Relaxed structures: CaBi2F8

Films of CaBi2F8 were cut with (100) or (101) faces. Each has the bulk's composition, and bare surfaces. Indices refer to the conventional cell of the ordered crystal (I4/mmm). The in-plane lattice was held at the bulk's, and all atoms relaxed.

CaBi2F8 (I4/mmm), relaxed in PBEsol:
{"group": "I4/mmm", "cell": {"a": 5.572, "c": 11.087}, "sites": [["Bi", "4d", 0, 0.5, 0.25], ["Ca", "2a", 0, 0, 0], ["F", "16m", 0.2358, 0.2358, 0.1315]]}

CaBi2F8 (I4/mmm), relaxed in r2SCAN:
{"group": "I4/mmm", "cell": {"a": 5.586, "c": 11.094}, "sites": [["Bi", "4d", 0, 0.5, 0.25], ["Ca", "2a", 0, 0, 0], ["F", "16m", 0.2358, 0.2358, 0.1317]]}

The (100) surface of CaBi2F8 (I4/mmm), 8.4 Å film, relaxed in HSE06:
33
Lattice="11.1589 0 0 0 5.6019 0 0 0 21.199" pbc="T T F"
F 4.098 1.363 6.476
F 7.061 1.363 6.476
F 4.098 4.239 6.476
F 7.061 4.239 6.476
Ca 5.579 2.801 7.478
Bi 3.059 0 7.707
Bi 8.1 0 7.707
F 4.122 1.374 8.993
F 7.037 1.374 8.993
F 4.122 4.228 8.993
F 7.037 4.228 8.993
F 1.461 1.405 9.321
F 9.697 1.405 9.321
F 1.461 4.197 9.321
F 9.697 4.197 9.321
Ca 0 0 10.599
Bi 2.628 2.801 10.599
Bi 8.531 2.801 10.599
F 1.461 1.405 11.878
F 9.697 1.405 11.878
F 1.461 4.197 11.878
F 9.697 4.197 11.878
F 4.122 1.374 12.206
F 7.037 1.374 12.206
F 4.122 4.228 12.206
F 7.037 4.228 12.206
Bi 3.059 0 13.492
Bi 8.1 0 13.492
Ca 5.579 2.801 13.721
F 4.098 1.363 14.723
F 7.061 1.363 14.723
F 4.098 4.239 14.723
F 7.061 4.239 14.723

The (100) surface of CaBi2F8 (I4/mmm), 8.4 Å film, relaxed in PBEsol:
33
Lattice="11.0874 0 0 0 5.5719 0 0 0 21.199" pbc="T T F"
F 4.068 1.377 6.552
F 7.02 1.377 6.552
F 4.068 4.195 6.552
F 7.02 4.195 6.552
Ca 5.544 2.786 7.547
Bi 3.021 0 7.792
Bi 8.067 0 7.792
F 4.113 1.387 9.091
F 6.975 1.387 9.091
F 4.113 4.185 9.091
F 6.975 4.185 9.091
F 1.449 1.373 9.306
F 9.639 1.373 9.306
F 1.449 4.199 9.306
F 9.639 4.199 9.306
Ca 0 0 10.599
Bi 2.654 2.786 10.599
Bi 8.433 2.786 10.599
F 1.449 1.373 11.893
F 9.639 1.373 11.893
F 1.449 4.199 11.893
F 9.639 4.199 11.893
F 4.113 1.387 12.108
F 6.975 1.387 12.108
F 4.113 4.185 12.108
F 6.975 4.185 12.108
Bi 3.021 0 13.407
Bi 8.067 0 13.407
Ca 5.544 2.786 13.652
F 4.068 1.377 14.647
F 7.02 1.377 14.647
F 4.068 4.195 14.647
F 7.02 4.195 14.647

The (100) surface of CaBi2F8 (I4/mmm), 8.4 Å film, relaxed in r2SCAN:
33
Lattice="11.0939 0 0 0 5.5863 0 0 0 21.199" pbc="T T F"
F 4.084 1.369 6.512
F 7.009 1.369 6.512
F 4.084 4.217 6.512
F 7.009 4.217 6.512
Ca 5.547 2.793 7.54
Bi 3.027 0 7.734
Bi 8.067 0 7.734
F 4.107 1.374 9.036
F 6.987 1.374 9.036
F 4.107 4.213 9.036
F 6.987 4.213 9.036
F 1.448 1.391 9.315
F 9.646 1.391 9.315
F 1.448 4.196 9.315
F 9.646 4.196 9.315
Ca 0 0 10.599
Bi 2.635 2.793 10.599
Bi 8.459 2.793 10.599
F 1.448 1.391 11.884
F 9.646 1.391 11.884
F 1.448 4.196 11.884
F 9.646 4.196 11.884
F 4.107 1.374 12.163
F 6.987 1.374 12.163
F 4.107 4.213 12.163
F 6.987 4.213 12.163
Bi 3.027 0 13.465
Bi 8.067 0 13.465
Ca 5.547 2.793 13.659
F 4.084 1.369 14.687
F 7.009 1.369 14.687
F 4.084 4.217 14.687
F 7.009 4.217 14.687

The (101) surface of CaBi2F8 (I4/mmm), 10.0 Å film, relaxed in HSE06:
22
Lattice="5.6019 0 0 -2.8009 6.2431 0 0 0 21.6353" pbc="T T F"
F -1.369 3.109 6.526
F 1.369 3.109 6.526
Bi 0 1.602 7.12
F -1.398 5.748 7.788
F 1.398 5.748 7.788
Ca 2.801 3.873 8.155
F 1.371 1.956 8.77
F 4.231 1.956 8.77
Bi 0 6.154 9.495
F -1.426 4.53 10.037
F 1.426 4.53 10.037
F 1.426 0.403 11.598
F 4.176 0.403 11.598
Bi 2.801 5.022 12.141
F 1.371 2.977 12.865
F 4.231 2.977 12.865
Ca 2.801 1.06 13.481
F -1.403 5.429 13.848
F 1.403 5.429 13.848
Bi 0 3.332 14.515
F 1.369 1.825 15.109
F 4.233 1.825 15.109

The (101) surface of CaBi2F8 (I4/mmm), 10.0 Å film, relaxed in PBEsol:
22
Lattice="5.5719 0 0 -2.7859 6.2043 0 0 0 21.6353" pbc="T T F"
F 1.38 3.045 6.606
F 4.192 3.045 6.606
Bi 0 1.526 7.211
F -1.417 5.698 7.806
F 1.417 5.698 7.806
Ca 2.786 3.829 8.203
F 1.385 1.905 8.885
F 4.187 1.905 8.885
Bi 0 6.147 9.548
F -1.444 4.467 10.085
F 1.444 4.467 10.085
F 1.444 0.436 11.551
F 4.127 0.436 11.551
Bi 2.786 4.96 12.087
F 1.385 2.998 12.751
F 4.187 2.998 12.751
Ca 2.786 1.074 13.432
F -1.369 5.409 13.83
F 1.369 5.409 13.83
Bi 0 3.377 14.424
F 1.38 1.858 15.029
F 4.192 1.858 15.029

The (101) surface of CaBi2F8 (I4/mmm), 10.0 Å film, relaxed in r2SCAN:
22
Lattice="5.5863 0 0 -2.7932 6.2105 0 0 0 21.6353" pbc="T T F"
F -1.372 3.09 6.57
F 1.372 3.09 6.57
Bi 0 1.567 7.149
F -1.409 5.708 7.805
F 1.409 5.708 7.805
Ca 2.793 3.84 8.194
F 1.372 1.929 8.819
F 4.214 1.929 8.819
Bi 0 6.139 9.523
F -1.431 4.479 10.067
F 1.431 4.479 10.067
F 1.431 0.429 11.568
F 4.156 0.429 11.568
Bi 2.793 4.979 12.113
F 1.372 2.979 12.817
F 4.214 2.979 12.817
Ca 2.793 1.067 13.441
F -1.384 5.41 13.83
F 1.384 5.41 13.83
Bi 0 3.341 14.486
F 1.372 1.818 15.065
F 4.214 1.818 15.065
